Relaxed crystal structures

Sc3AsTe3 (P21/m), relaxed in r2SCAN:
{"group": "P2_1/m", "cell": {"a": 8.202, "b": 4.039, "c": 11.456, "beta": 89.96}, "sites": [["Sc", "2e", 0.109, 0.25, 0.1214], ["Sc", "2e", 0.1292, 0.25, 0.63], ["Sc", "2e", 0.6465, 0.25, 0.1307], ["As", "2e", 0.1211, 0.25, 0.8789], ["Te", "2e", 0.1281, 0.25, 0.3717], ["Te", "2e", 0.6232, 0.25, 0.3729], ["Te", "2e", 0.6257, 0.25, 0.8751]]}

Sc3AsTe3 (I4132), relaxed in r2SCAN:
{"group": "I4_132", "cell": {"a": 11.465}, "sites": [["Sc", "24g", 0.125, 0.1182, 0.3682], ["As", "8a", 0.125, 0.125, 0.125], ["Te", "24h", 0.125, 0.3761, 0.8739]]}

Y2Ge2O7 (P43212), relaxed in r2SCAN:
{"group": "P4_32_12", "cell": {"a": 6.814, "c": 12.412}, "sites": [["Y", "8b", 0.1243, 0.6473, 0.865], ["Ge", "8b", 0.0993, 0.8473, 0.3804], ["O", "4a", 0.6959, 0.6959, 0], ["O", "8b", 0.9229, 0.0313, 0.3764], ["O", "8b", 0.9373, 0.6619, 0.4286], ["O", "8b", 0.3151, 0.857, 0.455]]}
